Relaxed crystal structures

Cu2CdSnSe2S2 (C2), relaxed in HSE06:
{"group": "C2", "cell": {"a": 12.55, "b": 5.739, "c": 5.755, "beta": 116.81}, "sites": [["Cu", "4c", 0.2497, 0, 0.7214], ["Cd", "2a", 0, 0.9928, 0], ["Sn", "2b", 0, 0.5097, 0.5], ["Se", "4c", 0.1404, 0.2614, 0.8816], ["S", "4c", 0.1338, 0.7434, 0.3928]]}

Ag2HgSnTeSe3 (Cm), relaxed in HSE06:
{"group": "Cm", "cell": {"a": 8.748, "b": 8.611, "c": 7.645, "beta": 124.39}, "sites": [["Ag", "4b", 0, 0.2343, 0], ["Hg", "2a", 0.4895, 0, 0.4874], ["Sn", "2a", 0.9775, 0, 0.48], ["Te", "2a", 0.3596, 0, 0.7486], ["Se", "2a", 0.8639, 0, 0.7231], ["Se", "4b", 0.3672, 0.2598, 0.2394]]}

Ag2SnSeS2 (Cmc21), relaxed in HSE06:
{"group": "Cmc2_1", "cell": {"a": 12.44, "b": 7.279, "c": 6.874}, "sites": [["Ag", "8b", 0.1738, 0.1488, 0], ["Sn", "4a", 0, 0.3265, 0.4624], ["Se", "4a", 0, 0.3359, 0.8435], ["S", "8b", 0.1615, 0.1786, 0.3691]]}

Ag2CdSnTe3S (Cm), relaxed in HSE06:
{"group": "Cm", "cell": {"a": 8.781, "b": 8.977, "c": 7.708, "beta": 124.01}, "sites": [["Ag", "4b", 0, 0.225, 0], ["Cd", "2a", 0.4742, 0, 0.4633], ["Sn", "2a", 0.0019, 0, 0.471], ["Te", "2a", 0.6207, 0, 0.2094], ["Te", "4b", 0.1175, 0.2461, 0.7294], ["S", "2a", 0.1166, 0, 0.2445]]}

Ag2BeSnSe4 (I-42m), relaxed in HSE06:
{"group": "I-42m", "cell": {"a": 5.552, "c": 12.732}, "sites": [["Ag", "4d", 0, 0.5, 0.25], ["Be", "2a", 0, 0, 0], ["Sn", "2b", 0, 0, 0.5], ["Se", "8i", 0.2265, 0.2265, 0.1101]]}

Ag2BeSnSe4 (I-4), relaxed in HSE06:
{"group": "I-4", "cell": {"a": 5.994, "c": 10.94}, "sites": [["Ag", "2a", 0, 0, 0], ["Ag", "2c", 0, 0.5, 0.25], ["Be", "2d", 0, 0.5, 0.75], ["Sn", "2b", 0, 0, 0.5], ["Se", "8g", 0.2875, 0.2282, 0.1368]]}

Ag2SnSeS2 (Cc), relaxed in HSE06:
{"group": "Cc", "cell": {"a": 7.167, "b": 12.67, "c": 7.177, "beta": 107.36}, "sites": [["Ag", "4a", 0.365, 0.2592, 0.635], ["Ag", "4a", 0.4085, 0.4093, 0.1352], ["Sn", "4a", 0.3526, 0.0857, 0.1046], ["Se", "4a", -0.0044, 0.4189, 0.9845], ["S", "4a", 0.0063, 0.0818, 0.0078], ["S", "4a", 0.4924, 0.2367, 0.0027]]}

Ag2HgSnTeSe3 (P1), relaxed in HSE06:
{"group": "P1", "cell": {"a": 6.225, "b": 6.282, "c": 7.491, "alpha": 65.7, "beta": 65.61, "gamma": 89.7}, "sites": [["Ag", "1a", 0.996, 0.996, 0.99], ["Ag", "1a", 0.7263, 0.261, 0.5189], ["Hg", "1a", 0.2536, 0.7504, 0.4999], ["Sn", "1a", 0.5106, 0.515, 0.9945], ["Te", "1a", 0.1194, 0.1422, 0.2478], ["Se", "1a", 0.624, 0.6261, 0.2415], ["Se", "1a", 0.3856, 0.8663, 0.7541], ["Se", "1a", 0.8654, 0.3893, 0.7567]]}
